Relaxed structures from a DFT study of these cases:
- tetrakis(dimethylamido)hafnium adsorbed on a full inhibitor layer of benzenethiol (bound by PhSH → C6H5S* + ½ H2; 5.4 per nm²) on bare Cu(111)
- the reaction [C6H5S]* + Hf(NMe2)4 → NMe2* + [C6H5S]Hf(NMe2)3 (Hf(NMe2)4 = tetrakis(dimethylamido)hafnium) at a full inhibitor layer of benzenethiol (bound by PhSH → C6H5S* + ½ H2; 5.4 per nm²) on bare Cu(111)
- tetrakis(dimethylamido)hafnium adsorbed on a full inhibitor layer of benzenethiol (bound by PhSH → C6H5S* + ½ H2; 5.4 per nm²), less one molecule per cell, on bare Cu(111)
- the reaction [C6H5S]* + Hf(NMe2)4 → NMe2* + [C6H5S]Hf(NMe2)3 (Hf(NMe2)4 = tetrakis(dimethylamido)hafnium) at a full inhibitor layer of benzenethiol (bound by PhSH → C6H5S* + ½ H2; 5.4 per nm²), less one molecule per cell, on bare Cu(111)
- the reaction Hf(NMe2)4 → C8H23HfN4* + H* (by C-H scission; Hf(NMe2)4 = tetrakis(dimethylamido)hafnium) at a full inhibitor layer of benzenethiol (bound by PhSH → C6H5S* + ½ H2; 5.4 per nm²), less one molecule per cell, on bare Cu(111)

They can include metastable forms and reference structures, such as a clean host or a free molecule. Learned potentials proposed many of the starting structures, and made any amorphous part.

A slab (C56Cu108H64HfN4S8), relaxed in r2SCAN+rVV10 with the first 54 atoms held:
241
Lattice="13.0813 0 0 -6.5407 11.3288 0 0 0 32.5" pbc="T T F"
Cu 2.907 0 6
Cu 7.267 0 6
Cu 11.628 0 6
Cu 0.727 1.259 6
Cu 5.087 1.259 6
Cu 9.448 1.259 6
Cu -1.454 2.518 6
Cu 2.907 2.518 6
Cu 7.267 2.518 6
Cu 0.727 3.776 6
Cu 5.087 3.776 6
Cu 9.448 3.776 6
Cu -1.454 5.035 6
Cu 2.907 5.035 6
Cu 7.267 5.035 6
Cu -3.634 6.294 6
Cu 0.727 6.294 6
Cu 5.087 6.294 6
Cu -1.454 7.553 6
Cu 2.907 7.553 6
Cu 7.267 7.553 6
Cu -3.634 8.811 6
Cu 0.727 8.811 6
Cu 5.087 8.811 6
Cu -5.814 10.07 6
Cu -1.453 10.07 6
Cu 2.907 10.07 6
Cu 1.454 0 8.056
Cu 5.814 0 8.056
Cu 10.174 0 8.056
Cu -0.727 1.259 8.056
Cu 3.634 1.259 8.056
Cu 7.994 1.259 8.056
Cu 1.454 2.518 8.056
Cu 5.814 2.518 8.056
Cu 10.174 2.518 8.056
Cu -0.727 3.776 8.056
Cu 3.634 3.776 8.056
Cu 7.994 3.776 8.056
Cu -2.907 5.035 8.056
Cu 1.454 5.035 8.056
Cu 5.814 5.035 8.056
Cu -0.727 6.294 8.056
Cu 3.634 6.294 8.056
Cu 7.994 6.294 8.056
Cu -2.907 7.553 8.056
Cu 1.454 7.553 8.056
Cu 5.814 7.553 8.056
Cu -5.087 8.811 8.056
Cu -0.727 8.811 8.056
Cu 3.634 8.811 8.056
Cu -2.907 10.07 8.056
Cu 1.454 10.07 8.056
Cu 5.814 10.07 8.056
Cu 2.176 1.235 10.124
Cu 10.89 1.243 10.096
Cu 6.52 1.256 10.131
Cu 0.003 2.509 10.12
Cu 4.345 2.512 10.097
Cu 8.71 2.501 10.108
Cu 2.184 3.754 10.118
Cu 6.538 3.761 10.095
Cu 10.893 3.752 10.108
Cu 0.005 5.018 10.08
Cu 4.352 5.024 10.138
Cu 8.714 5.025 10.127
Cu -2.194 6.278 10.089
Cu 2.167 6.266 10.111
Cu 6.514 6.276 10.102
Cu -0.016 7.541 10.144
Cu 4.339 7.543 10.085
Cu 8.727 7.533 10.106
Cu -2.196 8.784 10.096
Cu 2.174 8.793 10.105
Cu 6.537 8.811 10.091
Cu -4.365 10.064 10.103
Cu -0.002 10.051 10.074
Cu 4.353 10.053 10.123
Cu -2.197 11.32 10.114
Cu 2.162 11.309 10.105
Cu 6.527 11.311 10.098
Cu 7.183 0.017 12.125
Cu 0.715 1.242 12.121
Cu 9.38 1.219 12.121
Cu 5.099 3.77 12.127
Cu 9.537 3.755 12.144
Cu -1.443 5.028 12.079
Cu 7.197 5.107 12.138
Cu 0.681 6.291 12.147
Cu 2.842 7.501 12.124
Cu 7.275 7.542 12.072
Cu -3.66 8.826 12.138
Cu 5.143 8.805 12.128
Cu -1.465 10.037 12.068
Cu 2.962 10.021 12.145
Cu 7.254 10.018 12.15
Cu 5.064 1.219 12.168
Cu 2.86 2.464 12.181
Cu 7.236 2.476 12.163
Cu -1.397 2.552 12.152
Cu 0.72 3.749 12.166
Cu 2.955 4.982 12.178
Cu 5.075 6.298 12.186
Cu 9.439 6.252 12.201
Cu -1.433 7.528 12.173
Cu 0.694 8.771 12.163
Cu -3.603 11.279 12.219
Cu 5.11 11.281 12.152
S 10.899 1.241 13.816
S 7.988 3.832 13.789
S 1.425 10.077 13.837
S 1.466 4.939 13.926
S -2.795 7.453 13.948
S 4.266 7.582 13.894
S 4.293 2.275 13.983
S -5.036 10.888 14.03
H 7.077 8.125 14.604
H -1.372 10.84 14.626
H 0.484 2.283 14.699
H -1.535 4.892 14.781
H 5.25 4.966 14.759
H 0.462 7.577 14.956
H 5.157 10.192 15.263
H 7.18 1.564 15.37
C 4.878 0.02 15.54
C 10.982 0.871 15.545
C 4.359 1.313 15.484
C 7.847 3.6 15.537
C 1.354 4.087 15.485
C -2.35 6.749 15.521
C 4.404 6.806 15.484
C 7.398 8.6 15.527
C 1.297 9.484 15.501
C -5.126 9.879 15.499
C 0.812 2.808 15.589
C 4.941 5.531 15.631
C -1.77 5.49 15.659
C 0.776 8.221 15.77
C 7.431 2.372 16.047
H 8.496 5.599 15.974
C 4.883 10.954 15.984
H 10.251 2.812 16.1
H 2.126 11.291 16.325
C 8.186 4.65 16.387
C 10.596 1.852 16.456
H 2.211 5.747 16.539
H -3.103 8.484 16.531
H 3.565 8.517 16.48
C 1.713 10.315 16.541
H 3.537 2.941 16.607
C 1.778 4.762 16.629
C 3.995 7.533 16.603
H 2.27 0.128 16.665
C 3.965 1.951 16.66
C -2.663 7.505 16.652
C 7.23 7.951 16.744
C -4.713 10.473 16.691
C 0.689 2.218 16.839
H 6.789 6.964 16.761
H -1.097 9.727 16.811
C -1.504 10.728 16.772
H 0.265 1.227 16.916
C -1.515 4.998 16.932
C 5.087 4.998 16.904
H -1.057 4.026 17.042
H 5.512 4.012 17.015
C 0.663 7.804 17.088
H 0.252 6.827 17.295
C 4.959 10.708 17.349
C 7.36 2.203 17.423
H 5.313 9.744 17.688
H 7.038 1.248 17.819
C 10.667 1.588 17.816
C 8.109 4.467 17.76
C 4.685 0.05 17.949
C 4.138 1.325 17.887
C 1.639 4.166 17.876
C -2.413 6.997 17.918
C 4.15 6.987 17.87
C 7.613 8.556 17.936
C -4.888 9.817 17.903
C 1.601 9.879 17.853
C 1.094 2.892 17.986
C 4.705 5.723 18.026
C -1.838 5.741 18.063
C 1.068 8.627 18.133
C 11.129 0.357 18.268
C 7.695 3.246 18.28
H 8.363 5.291 18.416
H 10.362 2.352 18.522
H 3.827 7.558 18.733
H 1.943 10.526 18.651
H 3.836 1.845 18.791
H 1.968 4.706 18.758
H -2.667 7.596 18.786
H -4.566 10.306 18.817
H 7.462 8.039 18.877
H -1.709 10.884 18.903
H 0.99 2.417 18.954
H -1.626 5.342 19.048
H 4.836 5.296 19.015
H 0.974 8.286 19.159
H 11.187 0.163 19.334
H 7.635 3.107 19.352
H -1.137 3.119 19.931
H 4.085 9.338 19.937
H 8.271 0.806 20.189
H 9.701 4.133 20.257
H 6.699 1.431 20.692
H 0.454 11.012 20.69
H 6.25 10.38 20.772
C 7.453 0.66 20.91
H 2.623 9.575 20.906
C -1.157 2.853 20.997
C 3.707 9.447 20.964
H -0.553 1.947 21.11
C 9.764 3.828 21.312
N 10.577 2.641 21.48
H -0.65 3.663 21.546
H 3.906 8.498 21.487
N 4.319 10.567 21.642
H 8.746 3.654 21.672
C 5.754 10.404 21.757
H 10.176 4.683 21.871
N 7.945 0.746 22.271
H 6.014 9.469 22.277
H 6.195 11.226 22.333
Hf 9.961 0.917 22.385
H 6.147 1.454 23.126
C 6.887 0.649 23.249
H -0.198 11.025 23.166
H 7.298 0.718 24.257
N 10.485 1.066 24.343
H 10.657 3.154 24.425
H 3.924 10.309 24.6
C 10.783 2.282 25.069
C 4.128 11.219 25.17
H -1.263 2.287 25.446
H 5.156 11.148 25.555
H 10.123 2.403 25.941
H 3.455 11.227 26.041

A slab (C56Cu108H64HfN4S8), relaxed in r2SCAN+rVV10 with the first 54 atoms held:
241
Lattice="13.0813 0 0 -6.5407 11.3288 0 0 0 32.5" pbc="T T F"
Cu 2.907 0 6
Cu 7.267 0 6
Cu 11.628 0 6
Cu 0.727 1.259 6
Cu 5.087 1.259 6
Cu 9.448 1.259 6
Cu -1.454 2.518 6
Cu 2.907 2.518 6
Cu 7.267 2.518 6
Cu 0.727 3.776 6
Cu 5.087 3.776 6
Cu 9.448 3.776 6
Cu -1.454 5.035 6
Cu 2.907 5.035 6
Cu 7.267 5.035 6
Cu -3.634 6.294 6
Cu 0.727 6.294 6
Cu 5.087 6.294 6
Cu -1.454 7.553 6
Cu 2.907 7.553 6
Cu 7.267 7.553 6
Cu -3.634 8.811 6
Cu 0.727 8.811 6
Cu 5.087 8.811 6
Cu -5.814 10.07 6
Cu -1.453 10.07 6
Cu 2.907 10.07 6
Cu 1.454 0 8.056
Cu 5.814 0 8.056
Cu 10.174 0 8.056
Cu -0.727 1.259 8.056
Cu 3.634 1.259 8.056
Cu 7.994 1.259 8.056
Cu 1.454 2.518 8.056
Cu 5.814 2.518 8.056
Cu 10.174 2.518 8.056
Cu -0.727 3.776 8.056
Cu 3.634 3.776 8.056
Cu 7.994 3.776 8.056
Cu -2.907 5.035 8.056
Cu 1.454 5.035 8.056
Cu 5.814 5.035 8.056
Cu -0.727 6.294 8.056
Cu 3.634 6.294 8.056
Cu 7.994 6.294 8.056
Cu -2.907 7.553 8.056
Cu 1.454 7.553 8.056
Cu 5.814 7.553 8.056
Cu -5.087 8.811 8.056
Cu -0.727 8.811 8.056
Cu 3.634 8.811 8.056
Cu -2.907 10.07 8.056
Cu 1.454 10.07 8.056
Cu 5.814 10.07 8.056
Cu 2.175 1.23 10.121
Cu 10.887 1.238 10.092
Cu 6.518 1.254 10.13
Cu 0.002 2.504 10.115
Cu 4.343 2.506 10.094
Cu 8.707 2.497 10.104
Cu 2.182 3.749 10.114
Cu 10.891 3.748 10.102
Cu 6.536 3.757 10.092
Cu 0.003 5.013 10.077
Cu 4.35 5.02 10.132
Cu 8.711 5.021 10.124
Cu -2.196 6.274 10.087
Cu 2.165 6.261 10.106
Cu 6.511 6.272 10.097
Cu -0.018 7.536 10.138
Cu 4.336 7.539 10.081
Cu 8.724 7.529 10.102
Cu -2.198 8.78 10.092
Cu 2.172 8.789 10.102
Cu 6.535 8.807 10.087
Cu -0.004 10.048 10.072
Cu 4.351 10.049 10.119
Cu -4.367 10.06 10.099
Cu -2.198 11.315 10.11
Cu 2.159 11.305 10.101
Cu 6.524 11.306 10.095
Cu 7.182 0.015 12.122
Cu 0.714 1.236 12.115
Cu 9.376 1.213 12.115
Cu -1.398 2.545 12.145
Cu 9.536 3.746 12.137
Cu 5.094 3.765 12.118
Cu -1.445 5.021 12.073
Cu 7.189 5.103 12.131
Cu 0.679 6.285 12.14
Cu 2.838 7.496 12.119
Cu 7.27 7.538 12.067
Cu -3.665 8.821 12.132
Cu 5.138 8.802 12.121
Cu -1.466 10.032 12.064
Cu 2.957 10.016 12.141
Cu 7.249 10.015 12.143
Cu 5.105 11.278 12.149
Cu 5.065 1.215 12.166
Cu 2.86 2.459 12.179
Cu 7.238 2.482 12.166
Cu 0.718 3.743 12.159
Cu 2.951 4.976 12.172
Cu 9.435 6.245 12.199
Cu 5.069 6.294 12.178
Cu -1.435 7.522 12.166
Cu 0.691 8.766 12.157
Cu -3.604 11.274 12.211
S 10.891 1.239 13.811
S 7.999 3.849 13.79
S 1.418 10.069 13.834
S 1.461 4.932 13.92
S -2.795 7.451 13.94
S 4.264 7.575 13.887
S 4.295 2.256 13.986
S -5.037 10.877 14.024
H 7.075 8.111 14.585
H -1.373 10.821 14.632
H 0.481 2.271 14.68
H 5.246 4.955 14.734
H -1.537 4.887 14.76
H 0.441 7.57 14.942
H 5.15 10.181 15.241
H 7.175 1.551 15.318
C 4.87 0 15.544
C 10.972 0.857 15.536
C 4.351 1.293 15.486
C 7.846 3.581 15.532
C 1.345 4.074 15.476
C -2.36 6.736 15.51
C 4.397 6.789 15.472
C 7.391 8.583 15.511
C 1.287 9.47 15.497
C -5.134 9.863 15.489
C 0.805 2.794 15.573
C -1.779 5.476 15.641
C 4.935 5.512 15.61
C 0.76 8.208 15.759
C 7.421 2.345 16.014
H 8.511 5.565 16.018
C 4.876 10.938 15.967
H 10.239 2.793 16.103
H 2.125 11.267 16.329
C 8.186 4.611 16.408
C 10.586 1.832 16.453
H 2.196 5.731 16.538
H -3.117 8.463 16.528
H 3.555 8.489 16.479
C 1.709 10.292 16.54
H 3.523 2.919 16.607
C 1.765 4.745 16.623
C -2.678 7.483 16.645
C 3.986 7.505 16.595
H 2.257 0.108 16.664
C 3.951 1.93 16.66
H 6.781 6.941 16.736
C 7.22 7.928 16.724
C -4.725 10.452 16.685
C 0.677 2.199 16.82
H -1.11 9.705 16.816
C -1.518 10.706 16.776
H 0.255 1.207 16.892
C -1.53 4.975 16.912
C 5.081 4.97 16.878
H -1.071 4.002 17.017
H 5.506 3.982 16.982
C 0.645 7.783 17.075
H 0.228 6.808 17.277
C 4.955 10.685 17.33
C 7.329 2.15 17.385
H 5.312 9.719 17.663
H 6.996 1.19 17.759
C 10.662 1.561 17.812
C 8.09 4.401 17.775
C 4.117 1.302 17.888
C 1.62 4.145 17.868
C 4.139 6.949 17.858
C -2.438 6.964 17.908
C 7.6 8.53 17.92
C -4.903 9.791 17.894
C 1.595 9.85 17.851
C 4.665 0.027 17.952
C 1.077 2.87 17.971
C -1.863 5.707 18.047
C 4.697 5.686 18.006
C 1.056 8.599 18.124
C 11.127 0.328 18.255
C 7.659 3.174 18.267
H 10.358 2.321 18.522
H 8.344 5.21 18.451
H 3.813 7.512 18.725
H 1.939 10.492 18.652
H 3.811 1.822 18.791
H 1.946 4.682 18.752
H -2.698 7.556 18.78
H -4.583 10.276 18.81
H 0.969 2.391 18.937
H 7.446 8.008 18.858
H -1.735 10.86 18.906
H -1.66 5.299 19.03
H 4.828 5.251 18.991
H 0.959 8.253 19.148
H 11.189 0.129 19.32
H 7.58 3.015 19.335
H -1.126 3.091 19.949
H 4.151 9.289 19.868
H 8.311 0.796 20.247
H 9.671 4.007 20.268
H 6.329 10.352 20.617
H 0.521 10.957 20.709
H 6.756 1.369 20.857
C 3.819 9.369 20.914
H 2.731 9.477 20.91
C 7.523 0.589 20.986
C -1.136 2.834 21.019
H -0.489 1.959 21.141
C 9.739 3.705 21.324
H 4.059 8.412 21.405
N 10.608 2.56 21.5
H -0.67 3.672 21.561
C 5.883 10.349 21.626
N 4.442 10.485 21.589
H 8.728 3.481 21.674
H 10.101 4.581 21.886
H 6.186 9.409 22.113
H 6.339 11.167 22.195
N 8.065 0.576 22.33
Hf 10.077 0.801 22.394
H -0.023 10.751 23.192
C 7.049 0.375 23.336
H 6.291 1.173 23.313
H 7.499 0.365 24.33
N 10.664 0.907 24.337
H 10.663 3.001 24.474
H 4.286 10.15 24.531
C 10.885 2.125 25.088
C 4.431 11.058 25.123
H -1.153 2.21 25.43
H 5.474 11.065 25.476
H 10.248 2.169 25.984
H 3.789 10.985 26.014

A slab (C56Cu108H64HfN4S8), relaxed in r2SCAN+rVV10 with the first 54 atoms held:
241
Lattice="13.0813 0 0 -6.5407 11.3288 0 0 0 32.5" pbc="T T F"
Cu 2.907 0 6
Cu 7.267 0 6
Cu 11.628 0 6
Cu 0.727 1.259 6
Cu 5.087 1.259 6
Cu 9.448 1.259 6
Cu -1.454 2.518 6
Cu 2.907 2.518 6
Cu 7.267 2.518 6
Cu 0.727 3.776 6
Cu 5.087 3.776 6
Cu 9.448 3.776 6
Cu -1.454 5.035 6
Cu 2.907 5.035 6
Cu 7.267 5.035 6
Cu -3.634 6.294 6
Cu 0.727 6.294 6
Cu 5.087 6.294 6
Cu -1.454 7.553 6
Cu 2.907 7.553 6
Cu 7.267 7.553 6
Cu -3.634 8.811 6
Cu 0.727 8.811 6
Cu 5.087 8.811 6
Cu -5.814 10.07 6
Cu -1.453 10.07 6
Cu 2.907 10.07 6
Cu 1.454 0 8.056
Cu 5.814 0 8.056
Cu 10.174 0 8.056
Cu -0.727 1.259 8.056
Cu 3.634 1.259 8.056
Cu 7.994 1.259 8.056
Cu 1.454 2.518 8.056
Cu 5.814 2.518 8.056
Cu 10.174 2.518 8.056
Cu -0.727 3.776 8.056
Cu 3.634 3.776 8.056
Cu 7.994 3.776 8.056
Cu -2.907 5.035 8.056
Cu 1.454 5.035 8.056
Cu 5.814 5.035 8.056
Cu -0.727 6.294 8.056
Cu 3.634 6.294 8.056
Cu 7.994 6.294 8.056
Cu -2.907 7.553 8.056
Cu 1.454 7.553 8.056
Cu 5.814 7.553 8.056
Cu -5.087 8.811 8.056
Cu -0.727 8.811 8.056
Cu 3.634 8.811 8.056
Cu -2.907 10.07 8.056
Cu 1.454 10.07 8.056
Cu 5.814 10.07 8.056
Cu 2.179 1.236 10.119
Cu 6.531 1.221 10.146
Cu 10.882 1.243 10.108
Cu -0.003 2.513 10.123
Cu 4.357 2.507 10.088
Cu 8.708 2.486 10.118
Cu 2.185 3.748 10.121
Cu 6.555 3.748 10.093
Cu 10.887 3.753 10.109
Cu 0.006 5.012 10.081
Cu 4.352 5.029 10.127
Cu 8.718 5.026 10.132
Cu -2.191 6.285 10.091
Cu 2.169 6.262 10.1
Cu 6.52 6.266 10.113
Cu -4.35 7.538 10.102
Cu -0.019 7.543 10.134
Cu 4.344 7.544 10.079
Cu -2.182 8.796 10.106
Cu 2.175 8.795 10.089
Cu 6.532 8.811 10.09
Cu -4.372 10.065 10.089
Cu 0.007 10.071 10.062
Cu 4.335 10.059 10.139
Cu -2.187 11.315 10.114
Cu 2.15 11.316 10.106
Cu 6.517 11.311 10.102
Cu 5.062 1.229 12.137
Cu 9.368 1.191 12.133
Cu 0.723 1.25 12.106
Cu 7.225 2.412 12.126
Cu 5.12 3.789 12.088
Cu -1.45 5.028 12.074
Cu 0.678 6.295 12.127
Cu 2.829 7.507 12.096
Cu 7.282 7.551 12.069
Cu -3.639 8.832 12.118
Cu 0.691 8.796 12.105
Cu 5.131 8.823 12.121
Cu 7.256 10.026 12.147
Cu -1.401 10.071 12.069
Cu 2.879 2.468 12.181
Cu -1.396 2.558 12.162
Cu 0.732 3.762 12.188
Cu 9.514 3.751 12.153
Cu 2.965 4.985 12.169
Cu 7.218 5.111 12.168
Cu 5.078 6.32 12.188
Cu 9.449 6.265 12.204
Cu -1.436 7.54 12.194
Cu 2.883 10.036 12.153
Cu -3.599 11.274 12.192
Cu 5.09 11.288 12.165
S 1.106 10.422 13.609
S 10.906 1.26 13.849
S 7.928 3.718 13.798
S 4.204 7.656 13.884
S 4.353 2.298 14.001
S 1.524 4.946 13.957
S -2.793 7.421 14.006
S -5.037 10.866 14.047
H -1.72 10.763 14.337
H 0.39 7.783 14.629
H 7.092 8.074 14.551
H 0.626 2.253 14.72
H -1.37 4.891 14.734
H 5.16 4.994 14.742
C 1.261 9.667 15.197
H 5.221 10.239 15.307
C -1.877 11.217 15.312
C 4.352 1.241 15.403
H 7.105 1.568 15.527
C 1.486 4.065 15.502
C -2.311 6.657 15.54
C 4.391 6.873 15.462
C 0.775 8.379 15.451
C 7.397 8.537 15.486
C -5.143 9.823 15.486
C 11.056 0.922 15.578
C 0.959 2.779 15.609
C 7.843 3.582 15.556
C -1.635 5.442 15.633
C 4.905 5.587 15.614
H 8.533 5.585 15.867
C 4.958 11.006 16.026
H 8.801 0.043 16.085
H 10.334 2.865 16.135
C 7.412 2.398 16.155
C 8.225 4.667 16.345
H -1.682 9.36 16.348
C 1.785 10.419 16.276
H 3.659 8.622 16.446
C 10.684 1.907 16.493
C -1.801 10.43 16.458
H 2.316 5.732 16.568
C 4.052 7.626 16.585
H -3.269 8.226 16.637
H 2.201 0.056 16.698
C 4.083 1.799 16.668
H 3.772 2.833 16.726
C 1.904 4.737 16.652
H 6.796 6.873 16.678
C -2.685 7.323 16.712
C 0.735 7.875 16.746
C 7.224 7.863 16.687
C -4.754 10.389 16.7
H 0.389 1.208 16.936
C 0.83 2.191 16.86
C -1.314 4.935 16.886
C 5.102 5.083 16.893
H 0.309 6.896 16.915
H -0.798 3.992 16.955
H 5.521 4.093 17.011
Cu 0.005 10.759 17.378
C 5.04 10.764 17.391
C 7.39 2.314 17.54
C 1.803 9.877 17.587
C 8.189 4.567 17.727
H 5.39 9.798 17.732
C -1.989 11.008 17.745
C 4.192 1.042 17.814
C 1.227 8.611 17.82
C 10.772 1.654 17.855
C 1.773 4.139 17.898
C 4.255 7.113 17.858
C 7.595 8.439 17.898
C -4.918 9.706 17.898
H 7.055 1.396 18.029
C 1.231 2.863 18.01
C 4.796 5.843 18.017
C -2.346 6.815 17.957
C -1.649 5.617 18.05
C 11.223 0.419 18.309
C 7.777 3.386 18.336
H 8.476 5.423 18.324
H 2.344 10.402 18.368
H 10.493 2.435 18.554
H -2.112 10.374 18.615
H 4.009 7.719 18.724
H 3.952 1.48 18.776
H 2.093 4.688 18.778
H -2.655 7.353 18.849
H 7.437 7.894 18.823
H 1.215 8.193 18.819
H -4.602 10.178 18.824
H 1.12 2.389 18.98
H -1.378 5.201 19.015
H 4.989 5.449 19.007
H 11.294 0.223 19.374
H 7.754 3.301 19.417
H 3.978 3.609 19.72
H -0.352 9.69 19.953
H 6.783 10.397 20.223
H 5.283 2.611 20.364
C 4.398 3.187 20.643
H -1.892 9.074 20.56
H 0.499 0.727 20.762
H 7.075 0.515 20.899
H 1.714 3.525 20.912
C -0.984 9.608 20.852
H -4.676 8.617 21.03
C -5.998 11.013 21.082
N 3.438 2.354 21.33
H 4.724 4.032 21.271
N -1.3 10.905 21.397
N -4.67 10.677 21.545
H -0.435 8.98 21.572
C 6.441 0.296 21.775
C 2.272 3.103 21.76
C -4.55 9.276 21.902
H 6.332 10.864 21.873
Hf 3.504 0.45 22.019
H 6.195 1.258 22.24
H 1.58 2.46 22.319
H -3.558 9.063 22.325
H 2.546 3.936 22.426
H 0.513 11.062 22.496
H 7.788 8.979 22.656
H 4.703 2.415 23.981
N 3.539 0.667 24.057
H -4.186 10.322 24.52
C 4.272 1.727 24.715
C -3.628 11.118 25.02
H 5.094 1.34 25.337
H 3.619 2.319 25.376
H 2.203 0.333 25.663
H -2.892 10.643 25.687
